Relaxed crystal structures

La4Pt2Bi (Cmcm), relaxed in r2SCAN:
{"group": "Cmcm", "cell": {"a": 4.385, "b": 14.11, "c": 14.582}, "sites": [["La", "4a", 0, 0, 0], ["La", "4c", 0, 0.4381, 0.25], ["La", "8f", 0, 0.2651, 0.6127], ["Pt", "8f", 0, 0.3693, 0.0592], ["Bi", "4c", 0, 0.1127, 0.25]]}

La2NiBi4 (P-4m2), relaxed in r2SCAN:
{"group": "P-4m2", "cell": {"a": 4.567, "c": 9.986}, "sites": [["La", "2g", 0, 0.5, 0.2302], ["Ni", "1a", 0, 0, 0], ["Bi", "1c", 0.5, 0.5, 0.5], ["Bi", "1d", 0, 0, 0.5], ["Bi", "2g", 0, 0.5, 0.8756]]}

La3BiTe2 (Cmmm), relaxed in r2SCAN:
{"group": "Cmmm", "cell": {"a": 6.555, "b": 19.655, "c": 6.545}, "sites": [["La", "2a", 0, 0, 0], ["La", "2c", 0.5, 0, 0.5], ["La", "4i", 0, 0.3332, 0], ["La", "4j", 0, 0.1671, 0.5], ["Bi", "4i", 0, 0.1663, 0], ["Te", "2b", 0.5, 0, 0], ["Te", "2d", 0, 0, 0.5], ["Te", "4j", 0, 0.3337, 0.5]]}

LaAg2Bi2 (Cmcm), relaxed in r2SCAN:
{"group": "Cmcm", "cell": {"a": 4.634, "b": 24.712, "c": 4.608}, "sites": [["La", "4c", 0, 0.144, 0.25], ["Ag", "4c", 0, 0.5335, 0.25], ["Ag", "4c", 0, 0.9666, 0.25], ["Bi", "4c", 0, 0.391, 0.25], ["Bi", "4c", 0, 0.7502, 0.25]]}

LaAg2Bi2 (P4/nmm), relaxed in r2SCAN:
{"group": "P4/nmm", "origin": 2, "cell": {"a": 4.877, "c": 11.659}, "sites": [["La", "2c", 0.25, 0.25, 0.2526], ["Ag", "2a", 0.75, 0.25, 0], ["Ag", "2c", 0.25, 0.25, 0.6325], ["Bi", "2b", 0.75, 0.25, 0.5], ["Bi", "2c", 0.25, 0.25, 0.8636]]}

LaNiBi2 (P4/nmm), relaxed in r2SCAN:
{"group": "P4/nmm", "origin": 2, "cell": {"a": 4.586, "c": 10.018}, "sites": [["La", "2c", 0.25, 0.25, 0.2321], ["Ni", "2a", 0.75, 0.25, 0], ["Bi", "2b", 0.75, 0.25, 0.5], ["Bi", "2c", 0.25, 0.25, 0.8689]]}

La4Pt2Bi (I-42d), relaxed in r2SCAN:
{"group": "I-42d", "cell": {"a": 9.726, "c": 9.127}, "sites": [["La", "16e", 0.0607, 0.3202, 0.9177], ["Pt", "8d", 0.406, 0.25, 0.125], ["Bi", "4a", 0, 0, 0]]}
